Relaxed structures from a DFT study of gaseous RuH2(CO)2; name: dicarbonyldihydridoruthenium

They can include metastable forms and fragments. An ion may have rearranged or come apart. Learned potentials proposed many of the starting structures.

The neutral form of RuH2(CO)2 (2 C, 2 H, 2 O and 1 Ru atoms, singlet), relaxed in ωB97X-D3(BJ):
7
pbc="F F F"
Ru -0.106 -0.053 0.614
H 1.07 -0.392 -0.333
H -0.911 0.472 -0.598
C -0.762 -1.748 -0.004
O -1.103 -2.693 -0.537
C 0.67 1.701 0.541
O 1.141 2.713 0.317

The cation of RuH2(CO)2 (2 C, 2 H, 2 O and 1 Ru atoms, charge +1, doublet), relaxed in ωB97X-D3(BJ):
7
pbc="F F F"
Ru 0.013 -0.08 0.501
H 0.405 -0.005 -1.081
H -0.458 0.336 -1.004
C -0.741 -1.907 0.163
O -1.163 -2.919 -0.067
C 0.763 1.769 0.707
O 1.18 2.806 0.781

The anion of RuH2(CO)2 (2 C, 2 H, 2 O and 1 Ru atoms, charge -1, doublet), relaxed in ωB97X-D3(BJ):
7
pbc="F F F"
Ru 0.034 0.072 -0.541
H 1.146 -0.225 -1.8
H -0.92 0.71 -1.804
C -1.346 0.497 0.664
O -2.2 0.761 1.402
C 1.261 -0.676 0.67
O 2.023 -1.139 1.41
